Relaxed surfaces of VCMn3 (Pm-3m)

Miller indices refer to the conventional cell with roughly a = 3.9 Å. A slab's termination, or an adsorbate's site, needn't be the most stable one. Unless it was free, the lattice is the bulk crystal's, which may come from another functional.

A (100) slab (3 C, 9 Mn and 3 V atoms, net moment 19.3 μB), relaxed in r2SCAN with the first 5 atoms held:
15
Lattice="3.9559 0 0 0 3.9559 0 0 0 24.4498" pbc="T T F"
V 0 0 11.236
Mn 1.978 1.978 11.236
Mn 1.978 0 13.214
Mn 0 1.978 13.214
C 1.978 1.978 13.214
Mn 1.978 1.978 7.246
V 0 0 7.316
C 1.978 1.978 9.242
Mn 1.978 0 9.273
Mn 0 1.978 9.273
V 0 0 15.189
Mn 1.978 1.978 15.152
Mn 1.978 0 16.964
Mn 0 1.978 16.964
C 1.978 1.978 17.247

A (210) slab (6 C, 18 Mn and 6 V atoms, net moment 39.9 μB), relaxed in r2SCAN with the first 13 atoms held:
30
Lattice="3.9559 0 0 0 8.8457 0 0 0 25.1749" pbc="T T F"
Mn 1.978 0 10.818
Mn 0 4.423 10.818
C 1.978 4.423 10.818
Mn 1.978 2.654 11.703
V 0 7.077 11.703
Mn 0 0.885 12.587
C 1.978 0.885 12.587
Mn 1.978 5.307 12.587
V 0 3.538 13.472
Mn 1.978 7.961 13.472
Mn 1.978 1.769 14.357
Mn 0 6.192 14.357
C 1.978 6.192 14.357
Mn 1.978 6.541 7.403
Mn 1.978 1.007 8.268
V 0 5.062 8.26
C 1.978 7.936 8.885
Mn 1.978 3.6 9.034
Mn 0 7.887 9.069
V 0 1.877 9.805
Mn 1.978 6.221 10.028
V 0 8.826 15.22
Mn 1.978 4.381 15.266
Mn 0 2.573 16.037
Mn 1.978 6.995 16.153
C 1.978 2.668 16.26
Mn 1.978 0.745 16.783
V 0 5.358 16.801
Mn 0 7.859 17.763
C 1.978 7.954 17.865

A (310) slab (18 C, 54 Mn and 18 V atoms, net moment 127.9 μB), relaxed in r2SCAN:
90
Lattice="7.9119 0 0 0 12.5097 0 0 0 25.8188" pbc="T T F"
Mn 1.978 4.511 7.312
Mn 1.978 9.877 7.564
C 1.978 2.559 7.661
Mn 4.011 2.647 7.88
Mn 7.857 2.647 7.88
Mn 5.934 0.03 8.235
Mn 1.978 0.699 8.479
Mn 5.934 6.373 8.473
Mn 1.978 7.174 8.538
C 5.934 2.018 8.592
V 4.526 8.783 8.568
V 7.342 8.783 8.568
C 5.934 10.52 8.775
C 1.978 11.255 9.05
V 0.209 5.155 9.166
V 3.747 5.155 9.166
Mn 3.961 11.173 9.343
Mn 7.907 11.173 9.343
Mn 5.934 3.691 9.552
Mn 1.978 3.065 9.737
V 4.403 1.279 10.01
V 7.465 1.279 10.01
C 5.934 7.631 10.108
Mn 1.978 9.468 10.139
C 1.978 7.563 10.511
Mn 5.934 9.555 10.514
Mn 0 7.507 10.604
Mn 3.956 7.507 10.604
Mn 1.978 5.672 11.022
Mn 1.978 12.034 10.98
Mn 5.934 12.008 11.044
Mn 5.934 5.768 11.078
C 5.934 3.802 11.503
C 1.978 3.76 11.602
Mn 3.961 3.84 11.611
Mn 7.907 3.84 11.611
V 0.047 9.993 11.738
V 3.909 9.993 11.738
Mn 5.934 1.942 12.274
Mn 1.978 1.935 12.359
Mn 1.978 8.05 12.427
Mn 5.934 7.978 12.416
Mn 0 0 12.909
Mn 3.956 0 12.909
C 5.934 0.01 12.921
V 0 6.255 12.909
V 3.956 6.255 12.909
C 1.978 12.5 12.898
Mn 1.978 4.532 13.403
Mn 5.934 4.46 13.392
Mn 1.978 10.568 13.545
Mn 5.934 10.575 13.459
V 4.003 2.516 14.081
V 7.864 2.516 14.081
Mn 0.005 8.67 14.207
Mn 3.951 8.67 14.207
C 5.934 8.75 14.217
C 1.978 8.707 14.315
Mn 1.978 6.742 14.74
Mn 1.978 0.501 14.774
Mn 5.934 0.475 14.839
Mn 5.934 6.837 14.797
Mn 0 5.003 15.215
Mn 3.956 5.003 15.215
Mn 1.978 2.955 15.305
C 5.934 4.947 15.308
Mn 5.934 3.042 15.68
C 1.978 4.879 15.711
V 0.447 11.231 15.809
V 3.509 11.231 15.809
Mn 5.934 9.445 16.082
Mn 1.978 8.818 16.266
Mn 0.005 1.337 16.476
Mn 3.951 1.337 16.476
V 4.165 7.355 16.653
V 7.703 7.355 16.653
C 5.934 1.255 16.768
C 1.978 1.989 17.044
C 1.978 10.491 17.227
V 0.57 3.727 17.251
V 3.386 3.727 17.251
Mn 5.934 5.336 17.28
Mn 1.978 6.137 17.346
Mn 5.934 11.811 17.34
Mn 1.978 12.48 17.583
Mn 0.055 9.862 17.939
Mn 3.901 9.862 17.939
C 5.934 9.951 18.158
Mn 5.934 2.633 18.254
Mn 5.934 7.999 18.507

A (211) slab (14 C, 42 Mn and 14 V atoms, net moment 96.2 μB), relaxed in r2SCAN with the first 30 atoms held:
70
Lattice="5.5945 0 0 0 13.7037 0 0 0 25.0575" pbc="T T F"
Mn 1.399 2.284 10.51
Mn 4.196 2.284 10.51
Mn 1.399 9.136 10.51
Mn 4.196 9.136 10.51
C 0 1.142 11.318
V 0 4.568 11.318
Mn 2.797 4.568 11.318
C 0 7.994 11.318
V 0 11.42 11.318
Mn 2.797 11.42 11.318
Mn 1.399 0 12.125
Mn 4.196 0 12.125
Mn 1.399 6.852 12.125
Mn 4.196 6.852 12.125
Mn 0 2.284 12.933
V 2.797 2.284 12.933
C 2.797 5.71 12.933
Mn 0 9.136 12.933
V 2.797 9.136 12.933
C 2.797 12.562 12.933
Mn 1.399 4.568 13.74
Mn 4.196 4.568 13.74
Mn 1.399 11.42 13.74
Mn 4.196 11.42 13.74
V 0 0 14.548
Mn 2.797 0 14.548
C 0 3.426 14.548
V 0 6.852 14.548
Mn 2.797 6.852 14.548
C 0 10.278 14.548
Mn 1.365 0.031 7.384
Mn 4.225 0.028 7.382
Mn 1.363 6.887 7.377
Mn 4.219 6.88 7.378
C 5.592 5.575 7.943
C 5.591 12.422 7.946
V 0.002 2.229 8.147
Mn 2.799 2.232 8.116
Mn 2.797 9.087 8.12
V 0 9.077 8.154
Mn 1.344 4.576 8.976
Mn 4.253 4.572 8.979
Mn 1.341 11.434 8.991
Mn 4.252 11.434 8.995
V 2.791 6.846 9.599
V 2.795 13.7 9.602
C 2.797 3.444 9.663
Mn 5.591 6.802 9.745
C 2.797 10.298 9.665
Mn 0 13.652 9.752
Mn 4.043 2.32 15.21
Mn 4.132 9.202 15.216
Mn 1.339 2.094 15.268
Mn 1.427 9.102 15.356
V 2.81 11.325 15.921
Mn 0.152 11.475 15.969
Mn 0.223 4.324 16.27
V 3.086 4.873 16.292
C 2.896 1.117 16.463
C 4.865 5.942 16.701
Mn 1.066 6.819 16.88
C 2.885 9.384 16.852
Mn 4.185 13.256 16.93
Mn 3.754 7.518 17.046
Mn 1.345 13.537 17.112
V 5.108 1.961 17.256
Mn 2.258 2.704 17.602
V 1.184 10.342 17.768
C 5.53 12.065 17.846
Mn 4.155 10.586 17.933

A (100) slab (12 C, 36 Mn and 12 V atoms, net moment 76.9 μB), relaxed in r2SCAN:
60
Lattice="3.9559 0 0 0 15.8237 0 0 0 26.4278" pbc="T T F"
Mn 1.978 10.578 7.268
V 0 12.16 7.43
V 0 15.378 7.353
Mn 1.978 13.682 7.467
C 1.978 5.833 9.149
C 1.978 9.893 9.143
Mn 1.978 0.028 9.169
C 1.978 1.988 9.163
Mn 1.978 7.857 9.297
Mn 0 10.036 9.306
Mn 0 1.899 9.402
Mn 0 5.829 9.431
Mn 0 13.883 9.437
C 1.978 13.861 9.41
Mn 1.978 3.892 9.57
Mn 1.978 11.911 9.609
V 0 7.895 11.142
Mn 1.978 5.942 11.225
Mn 1.978 9.807 11.209
V 0 0.005 11.316
Mn 1.978 1.809 11.279
V 0 3.876 11.288
Mn 1.978 14.018 11.345
V 0 11.889 11.389
Mn 0 5.947 13.131
Mn 1.978 7.901 13.094
Mn 1.978 3.931 13.197
C 1.978 5.92 13.158
Mn 0 9.841 13.175
C 1.978 9.866 13.175
Mn 1.978 11.842 13.23
Mn 0 1.929 13.252
C 1.978 1.954 13.252
C 1.978 13.831 13.269
Mn 0 13.858 13.297
Mn 1.978 15.813 13.333
V 0 3.978 15.038
Mn 1.978 6.107 15.083
V 0 7.917 15.111
Mn 1.978 9.72 15.149
V 0 11.788 15.14
Mn 1.978 1.895 15.219
Mn 1.978 13.854 15.203
V 0 15.807 15.285
Mn 1.978 4 16.818
Mn 1.978 11.804 16.858
C 1.978 5.949 17.018
Mn 0 5.971 16.991
Mn 0 9.811 17.026
Mn 0 13.741 16.997
Mn 0 2.124 17.122
Mn 1.978 15.769 17.13
C 1.978 1.982 17.284
Mn 1.978 7.94 17.259
C 1.978 9.9 17.264
C 1.978 13.745 17.279
V 0 4.249 18.997
Mn 1.978 5.77 18.96
V 0 7.466 19.075
Mn 1.978 2.666 19.16
